Relaxed structures from a DFT study of these cases:
- the reaction O-H* + RuO4 → O-RuO3(OH)* on amorphous Ta2O5 with 4.7 OH per nm²
- RuO4 adsorbed on amorphous Ta2O5 with 4.7 OH per nm²

They can include metastable forms and reference structures, such as a clean host or a free molecule. Learned potentials proposed many of the starting structures, and made any amorphous part.

A slab (H12O70RuTa24), relaxed in r2SCAN+rVV10 with the first 49 atoms held:
107
Lattice="11.1278 0 0 -0.443 11.4116 0 0 0 30" pbc="T T F"
H 3.724 9.519 6
H 2.882 7.387 6.176
O 2.842 9.295 6.318
O 2.924 6.495 6.567
H 0.595 9.244 6.573
H 1.854 0.684 7.546
O 0.745 9.534 7.479
H 6.773 5.905 7.679
O 9.882 7.999 7.74
O 7.698 6.181 7.752
O 4.599 10.292 7.785
O 2.536 0.328 8.125
O 4.84 5.154 8.054
Ta 2.679 9.712 8.248
Ta 3.183 6.081 8.387
O 7.596 0.341 8.471
O 9.711 10.951 8.577
H 5.228 4.592 8.747
O 1.61 5.16 8.701
O 10.525 2.332 8.774
O 10.202 5.142 8.752
Ta 9.133 6.652 8.841
O 3.209 7.957 8.753
Ta 5.841 0.005 9.033
O 1.934 2.64 8.963
Ta 10.502 9.309 9.037
O 4.866 1.625 9.154
Ta 9.224 1.087 9.33
Ta 0.372 3.85 9.551
O 7.918 2.576 9.663
O 1.227 9.526 9.707
Ta 3.028 1.444 9.814
O 8.508 8.423 9.819
O 3.427 10.754 9.916
O -0.254 7.551 10.128
O 3.652 5.792 10.381
O 8.093 5.994 10.474
O 5.946 4.169 10.618
O 5.814 10.594 10.649
Ta 7.89 4.029 10.814
O 9.86 3.814 10.904
O 9.649 0.663 11.041
O 5.704 8.032 10.97
O 10.435 9.963 11.014
O 1.763 1.004 11.234
O 3.557 2.826 11.165
O 1.224 3.877 11.188
Ta 7.494 7.897 11.373
O 2.809 8.551 11.393
Ta 4.323 4.609 11.551
Ta 0.816 8.406 11.556
Ta 4.364 9.543 11.62
Ta -0.189 11.397 12.204
O 1.249 6.738 12.405
O 7.731 9.396 12.474
O -0.055 2.024 12.551
O 7.999 3.511 12.581
O 3.758 11.216 12.558
Ta 1.936 2.72 12.712
O 1.002 9.973 12.713
O 10.247 8.097 12.765
O 2.907 4.622 12.932
O 5.384 5.484 12.898
Ta 10.037 3.586 12.962
O 9.955 5.433 12.979
O 7.71 6.824 13.008
O 4.859 9.029 13.354
O 1.626 0.87 13.729
O 3.533 2.343 13.737
O 9.742 11.104 13.703
O 0.768 3.919 13.816
Ta 1.745 5.828 14.05
Ta 3.491 0.426 14.144
Ta 9.671 6.986 14.101
Ta 8.261 10.122 14.169
O 6.791 11.304 14.248
Ta 6.506 5.936 14.324
O 2.941 7.287 14.299
O 9.369 3.174 14.725
O 0.161 6.573 14.971
O 8.686 8.45 14.988
O 2.923 10.098 15.003
Ta 4.031 8.56 15.126
O 8.346 5.675 15.175
O 5.638 7.224 15.223
O 6.302 4.277 15.297
O 4.951 0.845 15.402
H 3.104 4.316 15.737
O 2.525 5.081 15.674
Ta 8.036 3.754 15.898
Ta 6.604 0.313 16.054
O 0.139 10.272 16.078
O 5.421 9.76 16.191
O 8.099 10.717 16.18
O 2.404 0.932 16.314
O 10.808 1.445 16.297
O 7.425 2.018 16.342
Ru 0.865 0.36 16.774
O 3.519 7.933 16.87
H 8.291 10.073 16.868
H 3.207 7.027 16.99
H 5.478 9.451 17.104
O 8.629 4.249 17.623
H 9.036 5.088 17.852
O 6.475 0.034 17.979
O 0.812 0.209 18.446
H 6.871 0.662 18.588

A slab (H12O70RuTa24), relaxed in r2SCAN+rVV10 with the first 49 atoms held:
107
Lattice="11.1278 0 0 -0.443 11.4116 0 0 0 30" pbc="T T F"
H 3.724 9.519 6
H 2.882 7.387 6.176
O 2.842 9.295 6.318
O 2.924 6.495 6.567
H 0.595 9.244 6.573
H 1.854 0.684 7.546
O 0.745 9.534 7.479
H 6.773 5.905 7.679
O 9.882 7.999 7.74
O 7.698 6.181 7.752
O 4.599 10.292 7.785
O 2.536 0.328 8.125
O 4.84 5.154 8.054
Ta 2.679 9.712 8.248
Ta 3.183 6.081 8.387
O 7.596 0.341 8.471
O 9.711 10.951 8.577
H 5.228 4.592 8.747
O 1.61 5.16 8.701
O 10.525 2.332 8.774
O 10.202 5.142 8.752
Ta 9.133 6.652 8.841
O 3.209 7.957 8.753
Ta 5.841 0.005 9.033
O 1.934 2.64 8.963
Ta 10.502 9.309 9.037
O 4.866 1.625 9.154
Ta 9.224 1.087 9.33
Ta 0.372 3.85 9.551
O 7.918 2.576 9.663
O 1.227 9.526 9.707
Ta 3.028 1.444 9.814
O 8.508 8.423 9.819
O 3.427 10.754 9.916
O -0.254 7.551 10.128
O 3.652 5.792 10.381
O 8.093 5.994 10.474
O 5.946 4.169 10.618
O 5.814 10.594 10.649
Ta 7.89 4.029 10.814
O 9.86 3.814 10.904
O 9.649 0.663 11.041
O 5.704 8.032 10.97
O 10.435 9.963 11.014
O 1.763 1.004 11.234
O 3.557 2.826 11.165
O 1.224 3.877 11.188
Ta 7.494 7.897 11.373
O 2.809 8.551 11.393
Ta 0.81 8.425 11.548
Ta 4.328 4.611 11.551
Ta 4.371 9.524 11.622
Ta -0.197 11.403 12.209
O 1.22 6.761 12.411
O 7.71 9.408 12.469
O -0.041 2.031 12.556
O 8.01 3.514 12.584
O 3.754 11.191 12.568
Ta 1.952 2.712 12.716
O 10.2 8.106 12.725
O 0.989 9.974 12.727
O 2.918 4.596 12.945
O 5.379 5.493 12.897
Ta 10.046 3.596 12.963
O 9.968 5.436 12.989
O 7.695 6.82 13.001
O 4.842 8.98 13.338
O 1.622 0.861 13.744
O 3.56 2.294 13.708
O 9.722 11.116 13.697
O 0.795 3.916 13.845
Ta 1.754 5.835 14.021
Ta 3.485 0.397 14.146
Ta 9.661 7.013 14.089
O 3.08 7.145 14.221
Ta 8.231 10.14 14.156
Ta 6.505 5.93 14.328
O 6.786 11.328 14.266
O 9.391 3.179 14.731
O 0.158 6.658 14.925
O 8.656 8.468 14.984
O 2.937 10.046 15.01
Ta 4.03 8.513 15.139
O 8.347 5.681 15.167
O 6.32 4.26 15.272
O 5.679 7.215 15.281
O 4.935 0.784 15.432
O 2.356 5.256 15.812
Ta 8.048 3.76 15.893
O 0.098 10.228 16.032
Ta 6.601 0.33 16.097
O 5.48 9.668 16.096
O 8.059 10.712 16.201
O 2.391 0.862 16.335
O 10.805 1.409 16.332
O 7.438 2.019 16.33
H 1.934 4.53 16.277
H 6.14 9.056 16.444
Ru 0.847 0.291 16.772
H 3.015 6.889 16.792
O 3.368 7.797 16.776
H 8.368 10.142 16.91
O 8.648 4.275 17.608
H 8.922 5.156 17.873
O 6.354 0.084 17.98
O 0.793 0.086 18.439
H 5.465 10.769 18.419

A slab (H12O70RuTa24), relaxed in r2SCAN+rVV10 with the first 49 atoms held:
107
Lattice="11.1278 0 0 -0.443 11.4116 0 0 0 30" pbc="T T F"
H 3.724 9.519 6
H 2.882 7.387 6.176
O 2.842 9.295 6.318
O 2.924 6.495 6.567
H 0.595 9.244 6.573
H 1.854 0.684 7.546
O 0.745 9.534 7.479
H 6.773 5.905 7.679
O 9.882 7.999 7.74
O 7.698 6.181 7.752
O 4.599 10.292 7.785
O 2.536 0.328 8.125
O 4.84 5.154 8.054
Ta 2.679 9.712 8.248
Ta 3.183 6.081 8.387
O 7.596 0.341 8.471
O 9.711 10.951 8.577
H 5.228 4.592 8.747
O 1.61 5.16 8.701
O 10.525 2.332 8.774
O 10.202 5.142 8.752
Ta 9.133 6.652 8.841
O 3.209 7.957 8.753
Ta 5.841 0.005 9.033
O 1.934 2.64 8.963
Ta 10.502 9.309 9.037
O 4.866 1.625 9.154
Ta 9.224 1.087 9.33
Ta 0.372 3.85 9.551
O 7.918 2.576 9.663
O 1.227 9.526 9.707
Ta 3.028 1.444 9.814
O 8.508 8.423 9.819
O 3.427 10.754 9.916
O -0.254 7.551 10.128
O 3.652 5.792 10.381
O 8.093 5.994 10.474
O 5.946 4.169 10.618
O 5.814 10.594 10.649
Ta 7.89 4.029 10.814
O 9.86 3.814 10.904
O 9.649 0.663 11.041
O 5.704 8.032 10.97
O 10.435 9.963 11.014
O 1.763 1.004 11.234
O 3.557 2.826 11.165
O 1.224 3.877 11.188
Ta 7.494 7.897 11.373
O 2.809 8.551 11.393
Ta 0.811 8.427 11.545
Ta 4.328 4.613 11.551
Ta 4.377 9.513 11.613
Ta -0.21 11.404 12.217
O 1.219 6.758 12.4
O 7.707 9.405 12.47
O 3.76 11.201 12.513
O -0.041 2.03 12.557
O 8.011 3.511 12.585
Ta 1.954 2.714 12.716
O 10.203 8.101 12.717
O 0.991 9.983 12.726
O 5.374 5.521 12.883
Ta 10.048 3.597 12.967
O 2.922 4.593 12.95
O 9.96 5.436 12.993
O 7.699 6.83 13.005
O 4.82 8.996 13.343
O 3.567 2.276 13.681
O 9.684 11.117 13.684
O 1.617 0.87 13.772
O 0.792 3.923 13.84
Ta 1.757 5.842 14.013
Ta 3.462 0.363 14.081
Ta 9.656 7.021 14.084
O 3.069 7.158 14.216
Ta 8.188 10.159 14.167
O 6.658 11.259 14.245
Ta 6.484 5.958 14.327
O 9.394 3.171 14.74
O 0.156 6.666 14.911
O 8.678 8.501 14.994
O 2.897 10.059 15.012
O 8.335 5.687 15.161
Ta 4.007 8.532 15.151
O 6.282 4.304 15.272
O 5.664 7.254 15.267
O 4.804 0.784 15.471
O 2.349 5.267 15.81
Ta 8.02 3.763 15.863
Ta 6.511 0.344 16.069
O 5.417 9.691 16.147
O 8.009 10.832 16.148
O 7.335 2.044 16.249
H 1.936 4.536 16.276
H 6.06 9.112 16.58
H 2.999 6.87 16.767
O 3.345 7.782 16.768
H 8.561 10.606 16.905
O 8.601 4.216 17.598
O 9.829 6.788 17.582
O 7.365 8.039 17.732
H 9.19 4.966 17.755
O 6.351 0.139 17.97
O 9.677 9.517 18.002
Ru 8.946 8.029 18.309
H 5.474 10.823 18.417
O 8.915 7.77 19.966

A slab (H12O70RuTa24), relaxed in r2SCAN+rVV10 with the first 49 atoms held:
107
Lattice="11.1278 0 0 -0.443 11.4116 0 0 0 30" pbc="T T F"
H 3.724 9.519 6
H 2.882 7.387 6.176
O 2.842 9.295 6.318
O 2.924 6.495 6.567
H 0.595 9.244 6.573
H 1.854 0.684 7.546
O 0.745 9.534 7.479
H 6.773 5.905 7.679
O 9.882 7.999 7.74
O 7.698 6.181 7.752
O 4.599 10.292 7.785
O 2.536 0.328 8.125
O 4.84 5.154 8.054
Ta 2.679 9.712 8.248
Ta 3.183 6.081 8.387
O 7.596 0.341 8.471
O 9.711 10.951 8.577
H 5.228 4.592 8.747
O 1.61 5.16 8.701
O 10.525 2.332 8.774
O 10.202 5.142 8.752
Ta 9.133 6.652 8.841
O 3.209 7.957 8.753
Ta 5.841 0.005 9.033
O 1.934 2.64 8.963
Ta 10.502 9.309 9.037
O 4.866 1.625 9.154
Ta 9.224 1.087 9.33
Ta 0.372 3.85 9.551
O 7.918 2.576 9.663
O 1.227 9.526 9.707
Ta 3.028 1.444 9.814
O 8.508 8.423 9.819
O 3.427 10.754 9.916
O -0.254 7.551 10.128
O 3.652 5.792 10.381
O 8.093 5.994 10.474
O 5.946 4.169 10.618
O 5.814 10.594 10.649
Ta 7.89 4.029 10.814
O 9.86 3.814 10.904
O 9.649 0.663 11.041
O 5.704 8.032 10.97
O 10.435 9.963 11.014
O 1.763 1.004 11.234
O 3.557 2.826 11.165
O 1.224 3.877 11.188
Ta 7.494 7.897 11.373
O 2.809 8.551 11.393
Ta 0.81 8.432 11.545
Ta 4.329 4.613 11.551
Ta 4.378 9.512 11.607
Ta -0.211 11.405 12.219
O 1.213 6.764 12.408
O 7.707 9.407 12.462
O 3.767 11.201 12.508
O -0.041 2.03 12.559
O 8.009 3.502 12.584
Ta 1.952 2.716 12.714
O 10.203 8.104 12.72
O 0.996 9.988 12.721
O 5.367 5.525 12.886
Ta 10.042 3.594 12.975
O 2.924 4.592 12.955
O 9.94 5.433 12.984
O 7.686 6.825 13.002
O 4.829 8.995 13.339
O 3.576 2.281 13.672
O 9.691 11.114 13.688
O 1.624 0.873 13.774
O 0.79 3.929 13.834
Ta 1.753 5.839 14.01
Ta 3.474 0.376 14.075
Ta 9.644 7.018 14.077
O 3.087 7.146 14.195
Ta 8.19 10.153 14.165
O 6.673 11.268 14.24
Ta 6.473 5.961 14.333
O 9.407 3.174 14.751
O 0.136 6.632 14.907
O 8.627 8.475 14.965
O 2.911 10.064 15
Ta 4.005 8.527 15.133
O 8.321 5.681 15.158
O 6.272 4.295 15.257
O 5.648 7.244 15.298
O 4.816 0.783 15.465
O 0.268 9.395 15.654
O 2.314 5.315 15.835
Ta 8.015 3.781 15.857
Ta 6.522 0.34 16.063
O 7.352 2.041 16.209
O 5.41 9.684 16.152
O 7.993 10.769 16.163
H 1.761 4.746 16.376
H 6.091 9.098 16.505
H 2.91 6.895 16.718
O 3.245 7.816 16.734
H 8.479 10.414 16.92
Ru 0.335 9.257 17.327
O 8.539 4.22 17.615
O 0.495 7.644 17.763
O 1.616 10.168 17.922
O 6.352 0.182 17.965
O 10.011 9.858 17.971
H 8.437 3.671 18.396
H 5.511 10.87 18.452

A slab (H12O70RuTa24), relaxed in r2SCAN+rVV10 with the first 49 atoms held:
107
Lattice="11.1278 0 0 -0.443 11.4116 0 0 0 30" pbc="T T F"
H 3.724 9.519 6
H 2.882 7.387 6.176
O 2.842 9.295 6.318
O 2.924 6.495 6.567
H 0.595 9.244 6.573
H 1.854 0.684 7.546
O 0.745 9.534 7.479
H 6.773 5.905 7.679
O 9.882 7.999 7.74
O 7.698 6.181 7.752
O 4.599 10.292 7.785
O 2.536 0.328 8.125
O 4.84 5.154 8.054
Ta 2.679 9.712 8.248
Ta 3.183 6.081 8.387
O 7.596 0.341 8.471
O 9.711 10.951 8.577
H 5.228 4.592 8.747
O 1.61 5.16 8.701
O 10.525 2.332 8.774
O 10.202 5.142 8.752
Ta 9.133 6.652 8.841
O 3.209 7.957 8.753
Ta 5.841 0.005 9.033
O 1.934 2.64 8.963
Ta 10.502 9.309 9.037
O 4.866 1.625 9.154
Ta 9.224 1.087 9.33
Ta 0.372 3.85 9.551
O 7.918 2.576 9.663
O 1.227 9.526 9.707
Ta 3.028 1.444 9.814
O 8.508 8.423 9.819
O 3.427 10.754 9.916
O -0.254 7.551 10.128
O 3.652 5.792 10.381
O 8.093 5.994 10.474
O 5.946 4.169 10.618
O 5.814 10.594 10.649
Ta 7.89 4.029 10.814
O 9.86 3.814 10.904
O 9.649 0.663 11.041
O 5.704 8.032 10.97
O 10.435 9.963 11.014
O 1.763 1.004 11.234
O 3.557 2.826 11.165
O 1.224 3.877 11.188
Ta 7.494 7.897 11.373
O 2.809 8.551 11.393
Ta 4.325 4.611 11.551
Ta 0.809 8.419 11.552
Ta 4.367 9.534 11.621
Ta -0.198 11.403 12.208
O 1.233 6.759 12.417
O 7.715 9.4 12.474
O -0.047 2.031 12.55
O 8.006 3.513 12.584
O 3.751 11.196 12.562
Ta 1.947 2.714 12.713
O 10.213 8.099 12.733
O 0.99 9.975 12.722
O 2.912 4.606 12.939
O 5.378 5.496 12.893
Ta 10.041 3.588 12.966
O 9.973 5.429 12.982
O 7.704 6.814 12.999
O 4.862 9.009 13.353
O 1.612 0.863 13.74
O 3.546 2.302 13.706
O 9.721 11.112 13.697
O 0.79 3.912 13.848
Ta 1.749 5.826 14.034
Ta 3.474 0.395 14.145
Ta 9.664 6.998 14.089
Ta 8.244 10.123 14.166
Ta 6.507 5.93 14.322
O 3.033 7.186 14.271
O 6.765 11.295 14.254
O 9.379 3.16 14.728
O 0.154 6.629 14.937
O 8.677 8.456 14.984
O 2.918 10.046 14.979
Ta 4.046 8.525 15.129
O 8.348 5.664 15.165
O 5.677 7.228 15.243
O 6.307 4.259 15.269
O 4.919 0.812 15.419
O 2.408 5.216 15.787
Ta 8.029 3.742 15.885
O 0.107 10.205 16.023
Ta 6.583 0.303 16.062
H 2.133 4.385 16.183
O 5.393 9.741 16.21
O 8.074 10.705 16.184
O 2.378 0.851 16.329
O 10.789 1.38 16.318
O 7.412 2.004 16.33
Ru 0.836 0.27 16.765
O 3.462 7.857 16.826
H 3.126 6.949 16.885
H 8.264 10.052 16.864
H 5.483 9.426 17.119
O 8.615 4.244 17.612
H 8.92 5.121 17.856
O 6.464 0.027 17.988
O 0.776 0.069 18.432
H 6.878 0.646 18.594

A slab (H12O70RuTa24), relaxed in r2SCAN+rVV10 with the first 49 atoms held:
107
Lattice="11.1278 0 0 -0.443 11.4116 0 0 0 30" pbc="T T F"
H 3.724 9.519 6
H 2.882 7.387 6.176
O 2.842 9.295 6.318
O 2.924 6.495 6.567
H 0.595 9.244 6.573
H 1.854 0.684 7.546
O 0.745 9.534 7.479
H 6.773 5.905 7.679
O 9.882 7.999 7.74
O 7.698 6.181 7.752
O 4.599 10.292 7.785
O 2.536 0.328 8.125
O 4.84 5.154 8.054
Ta 2.679 9.712 8.248
Ta 3.183 6.081 8.387
O 7.596 0.341 8.471
O 9.711 10.951 8.577
H 5.228 4.592 8.747
O 1.61 5.16 8.701
O 10.525 2.332 8.774
O 10.202 5.142 8.752
Ta 9.133 6.652 8.841
O 3.209 7.957 8.753
Ta 5.841 0.005 9.033
O 1.934 2.64 8.963
Ta 10.502 9.309 9.037
O 4.866 1.625 9.154
Ta 9.224 1.087 9.33
Ta 0.372 3.85 9.551
O 7.918 2.576 9.663
O 1.227 9.526 9.707
Ta 3.028 1.444 9.814
O 8.508 8.423 9.819
O 3.427 10.754 9.916
O -0.254 7.551 10.128
O 3.652 5.792 10.381
O 8.093 5.994 10.474
O 5.946 4.169 10.618
O 5.814 10.594 10.649
Ta 7.89 4.029 10.814
O 9.86 3.814 10.904
O 9.649 0.663 11.041
O 5.704 8.032 10.97
O 10.435 9.963 11.014
O 1.763 1.004 11.234
O 3.557 2.826 11.165
O 1.224 3.877 11.188
Ta 7.494 7.897 11.373
O 2.809 8.551 11.393
Ta 4.324 4.61 11.55
Ta 0.808 8.427 11.549
Ta 4.375 9.515 11.604
Ta -0.212 11.406 12.219
O 1.231 6.765 12.419
O 7.699 9.402 12.472
O 3.76 11.192 12.515
O -0.045 2.034 12.561
O 8.011 3.514 12.59
Ta 1.952 2.715 12.717
O 10.209 8.095 12.718
O 0.994 9.986 12.721
O 5.374 5.523 12.871
Ta 10.036 3.593 12.982
O 2.924 4.593 12.957
O 9.968 5.43 13.001
O 7.71 6.818 12.991
O 4.832 8.998 13.34
O 3.566 2.267 13.673
O 9.689 11.11 13.688
O 1.612 0.869 13.773
O 0.795 3.921 13.848
Ta 1.74 5.829 14.027
Ta 3.457 0.357 14.082
Ta 9.654 7.023 14.093
Ta 8.186 10.159 14.168
O 6.686 11.299 14.243
Ta 6.502 5.947 14.303
O 3.062 7.15 14.256
O 9.408 3.182 14.77
O 0.151 6.662 14.923
O 8.663 8.493 14.97
O 2.884 10.039 14.998
Ta 4.021 8.532 15.122
O 6.309 4.267 15.227
O 8.331 5.693 15.16
O 5.689 7.252 15.232
O 4.796 0.776 15.465
O 2.331 5.276 15.833
Ta 8.024 3.78 15.885
Ta 6.511 0.348 16.063
O 5.403 9.704 16.121
O 7.339 2.038 16.226
O 7.989 10.761 16.171
H 1.844 4.615 16.334
H 5.976 9.132 16.653
H 3.05 6.894 16.758
O 3.49 7.765 16.82
H 8.361 10.288 16.919
O 5.168 5.525 17.503
O 8.595 4.211 17.617
O 6.345 0.147 17.964
O 6.392 7.956 18.08
H 8.219 4.585 18.42
H 5.512 10.82 18.434
Ru 5.678 6.56 18.718
O 6.866 5.74 19.602
O 4.41 6.948 19.744

A slab (H12O66Ta24), relaxed in r2SCAN+rVV10 with the first 49 atoms held:
102
Lattice="11.1278 0 0 -0.443 11.4116 0 0 0 30" pbc="T T F"
H 3.724 9.519 6
H 2.882 7.387 6.176
O 2.842 9.295 6.318
O 2.924 6.495 6.567
H 0.595 9.244 6.573
H 1.854 0.684 7.546
O 0.745 9.534 7.479
H 6.773 5.905 7.679
O 9.882 7.999 7.74
O 7.698 6.181 7.752
O 4.599 10.292 7.785
O 2.536 0.328 8.125
O 4.84 5.154 8.054
Ta 2.679 9.712 8.248
Ta 3.183 6.081 8.387
O 7.596 0.341 8.471
O 9.711 10.951 8.577
H 5.228 4.592 8.747
O 1.61 5.16 8.701
O 10.525 2.332 8.774
O 10.202 5.142 8.752
Ta 9.133 6.652 8.841
O 3.209 7.957 8.753
Ta 5.841 0.005 9.033
O 1.934 2.64 8.963
Ta 10.502 9.309 9.037
O 4.866 1.625 9.154
Ta 9.224 1.087 9.33
Ta 0.372 3.85 9.551
O 7.918 2.576 9.663
O 1.227 9.526 9.707
Ta 3.028 1.444 9.814
O 8.508 8.423 9.819
O 3.427 10.754 9.916
O -0.254 7.551 10.128
O 3.652 5.792 10.381
O 8.093 5.994 10.474
O 5.946 4.169 10.618
O 5.814 10.594 10.649
Ta 7.89 4.029 10.814
O 9.86 3.814 10.904
O 9.649 0.663 11.041
O 5.704 8.032 10.97
O 10.435 9.963 11.014
O 1.763 1.004 11.234
O 3.557 2.826 11.165
O 1.224 3.877 11.188
Ta 7.494 7.897 11.373
O 2.809 8.551 11.393
Ta 4.323 4.61 11.551
Ta 0.816 8.408 11.551
Ta 4.371 9.529 11.607
Ta -0.197 11.396 12.212
O 1.241 6.731 12.385
O 7.718 9.398 12.474
O 3.773 11.231 12.503
O -0.052 2.023 12.559
O 7.999 3.503 12.582
Ta 1.937 2.726 12.715
O 1.006 9.98 12.712
O 10.245 8.091 12.752
O 2.909 4.622 12.938
O 5.377 5.507 12.887
Ta 10.033 3.584 12.973
O 9.94 5.429 12.988
O 7.707 6.829 13.007
O 4.838 9.045 13.354
O 3.547 2.333 13.712
O 9.718 11.096 13.695
O 1.635 0.881 13.755
O 0.767 3.928 13.814
Ta 1.739 5.84 14.038
Ta 3.487 0.404 14.078
Ta 9.66 6.996 14.095
Ta 8.222 10.143 14.174
O 6.716 11.297 14.241
Ta 6.486 5.961 14.323
O 2.92 7.312 14.269
O 9.373 3.169 14.744
O 0.153 6.586 14.958
O 8.68 8.474 14.975
O 2.887 10.123 15.008
Ta 3.995 8.581 15.128
O 8.329 5.684 15.173
O 5.616 7.253 15.215
O 6.274 4.303 15.283
O 4.845 0.844 15.442
O 2.523 5.13 15.678
H 3.087 4.356 15.767
Ta 8.009 3.765 15.881
Ta 6.534 0.33 16.044
O 5.372 9.772 16.204
O 8.043 10.767 16.157
O 7.354 2.039 16.298
O 3.477 7.901 16.842
H 3.175 6.986 16.931
H 8.334 10.229 16.897
H 5.468 9.449 17.108
O 8.569 4.236 17.621
H 8.991 5.062 17.87
O 6.451 0.068 17.97
H 6.855 0.701 18.566

A slab (H12O70RuTa24), relaxed in r2SCAN+rVV10 with the first 49 atoms held:
107
Lattice="11.1278 0 0 -0.443 11.4116 0 0 0 30" pbc="T T F"
H 3.724 9.519 6
H 2.882 7.387 6.176
O 2.842 9.295 6.318
O 2.924 6.495 6.567
H 0.595 9.244 6.573
H 1.854 0.684 7.546
O 0.745 9.534 7.479
H 6.773 5.905 7.679
O 9.882 7.999 7.74
O 7.698 6.181 7.752
O 4.599 10.292 7.785
O 2.536 0.328 8.125
O 4.84 5.154 8.054
Ta 2.679 9.712 8.248
Ta 3.183 6.081 8.387
O 7.596 0.341 8.471
O 9.711 10.951 8.577
H 5.228 4.592 8.747
O 1.61 5.16 8.701
O 10.525 2.332 8.774
O 10.202 5.142 8.752
Ta 9.133 6.652 8.841
O 3.209 7.957 8.753
Ta 5.841 0.005 9.033
O 1.934 2.64 8.963
Ta 10.502 9.309 9.037
O 4.866 1.625 9.154
Ta 9.224 1.087 9.33
Ta 0.372 3.85 9.551
O 7.918 2.576 9.663
O 1.227 9.526 9.707
Ta 3.028 1.444 9.814
O 8.508 8.423 9.819
O 3.427 10.754 9.916
O -0.254 7.551 10.128
O 3.652 5.792 10.381
O 8.093 5.994 10.474
O 5.946 4.169 10.618
O 5.814 10.594 10.649
Ta 7.89 4.029 10.814
O 9.86 3.814 10.904
O 9.649 0.663 11.041
O 5.704 8.032 10.97
O 10.435 9.963 11.014
O 1.763 1.004 11.234
O 3.557 2.826 11.165
O 1.224 3.877 11.188
Ta 7.494 7.897 11.373
O 2.809 8.551 11.393
Ta 4.325 4.611 11.549
Ta 0.813 8.428 11.541
Ta 4.378 9.512 11.613
Ta -0.209 11.403 12.219
O 1.211 6.759 12.402
O 7.695 9.406 12.472
O 3.765 11.203 12.515
O -0.043 2.03 12.563
O 8.008 3.506 12.585
Ta 1.953 2.714 12.717
O 10.196 8.106 12.699
O 0.991 9.981 12.725
O 5.365 5.523 12.883
Ta 10.039 3.591 12.979
O 2.921 4.592 12.951
O 9.944 5.431 13.001
O 7.693 6.821 13
O 4.824 8.995 13.342
O 3.571 2.279 13.683
O 9.693 11.111 13.692
O 1.625 0.87 13.769
O 0.79 3.926 13.836
Ta 1.749 5.839 14.013
Ta 3.473 0.37 14.084
Ta 9.66 7.031 14.071
O 3.077 7.146 14.202
Ta 8.189 10.159 14.166
Ta 6.479 5.957 14.319
O 6.699 11.306 14.264
O 9.401 3.184 14.756
O 0.151 6.673 14.91
O 8.655 8.486 14.962
O 2.891 10.058 15.006
Ta 3.989 8.526 15.144
O 6.296 4.286 15.249
O 8.325 5.727 15.195
O 5.656 7.237 15.276
O 4.821 0.772 15.475
O 2.329 5.278 15.816
Ta 8.01 3.745 15.888
Ta 6.519 0.325 16.096
O 5.416 9.67 16.131
O 7.986 10.725 16.189
O 7.362 2.012 16.292
H 1.865 4.604 16.319
H 6.079 9.073 16.5
H 8.44 6.365 16.785
H 2.972 6.869 16.76
O 3.327 7.779 16.756
H 8.376 10.245 16.924
O 8.552 4.339 17.544
O 8.591 6.833 17.648
O 6.316 0.115 17.984
H 5.463 10.804 18.463
Ru 8.988 5.629 19.041
O 10.471 4.852 19.144
O 7.79 4.847 19.917
O 9.236 7.035 19.935

A slab (H12O70RuTa24), relaxed in r2SCAN+rVV10 with the first 49 atoms held:
107
Lattice="11.1278 0 0 -0.443 11.4116 0 0 0 30" pbc="T T F"
H 3.724 9.519 6
H 2.882 7.387 6.176
O 2.842 9.295 6.318
O 2.924 6.495 6.567
H 0.595 9.244 6.573
H 1.854 0.684 7.546
O 0.745 9.534 7.479
H 6.773 5.905 7.679
O 9.882 7.999 7.74
O 7.698 6.181 7.752
O 4.599 10.292 7.785
O 2.536 0.328 8.125
O 4.84 5.154 8.054
Ta 2.679 9.712 8.248
Ta 3.183 6.081 8.387
O 7.596 0.341 8.471
O 9.711 10.951 8.577
H 5.228 4.592 8.747
O 1.61 5.16 8.701
O 10.525 2.332 8.774
O 10.202 5.142 8.752
Ta 9.133 6.652 8.841
O 3.209 7.957 8.753
Ta 5.841 0.005 9.033
O 1.934 2.64 8.963
Ta 10.502 9.309 9.037
O 4.866 1.625 9.154
Ta 9.224 1.087 9.33
Ta 0.372 3.85 9.551
O 7.918 2.576 9.663
O 1.227 9.526 9.707
Ta 3.028 1.444 9.814
O 8.508 8.423 9.819
O 3.427 10.754 9.916
O -0.254 7.551 10.128
O 3.652 5.792 10.381
O 8.093 5.994 10.474
O 5.946 4.169 10.618
O 5.814 10.594 10.649
Ta 7.89 4.029 10.814
O 9.86 3.814 10.904
O 9.649 0.663 11.041
O 5.704 8.032 10.97
O 10.435 9.963 11.014
O 1.763 1.004 11.234
O 3.557 2.826 11.165
O 1.224 3.877 11.188
Ta 7.494 7.897 11.373
O 2.809 8.551 11.393
Ta 4.325 4.611 11.551
Ta 0.809 8.419 11.552
Ta 4.368 9.533 11.621
Ta -0.198 11.402 12.208
O 1.232 6.76 12.418
O 7.714 9.399 12.474
O -0.047 2.03 12.551
O 8.006 3.512 12.584
O 3.752 11.196 12.562
Ta 1.947 2.714 12.713
O 10.212 8.099 12.733
O 0.989 9.975 12.723
O 2.912 4.606 12.939
O 5.377 5.496 12.893
Ta 10.041 3.588 12.966
O 9.972 5.429 12.982
O 7.703 6.815 12.999
O 4.861 9.009 13.353
O 1.613 0.864 13.742
O 3.547 2.303 13.705
O 9.72 11.112 13.696
O 0.79 3.912 13.848
Ta 1.749 5.826 14.035
Ta 3.475 0.396 14.144
Ta 9.664 6.998 14.089
Ta 8.243 10.123 14.167
Ta 6.506 5.931 14.322
O 3.033 7.185 14.272
O 6.764 11.295 14.255
O 9.379 3.162 14.728
O 0.154 6.629 14.938
O 8.677 8.456 14.983
O 2.919 10.047 14.979
Ta 4.045 8.526 15.13
O 8.347 5.666 15.166
O 5.676 7.228 15.244
O 6.306 4.259 15.269
O 4.917 0.813 15.42
O 2.406 5.214 15.788
Ta 8.028 3.743 15.884
O 0.102 10.201 16.018
Ta 6.582 0.304 16.062
H 2.124 4.388 16.186
O 5.392 9.741 16.21
O 8.073 10.704 16.184
O 2.373 0.848 16.338
O 10.784 1.374 16.318
O 7.412 2.004 16.33
Ru 0.83 0.264 16.765
O 3.46 7.858 16.827
H 3.124 6.95 16.889
H 8.261 10.052 16.865
H 5.482 9.427 17.119
O 8.61 4.246 17.613
H 8.912 5.124 17.856
O 6.465 0.028 17.987
O 0.764 0.057 18.432
H 6.878 0.647 18.593
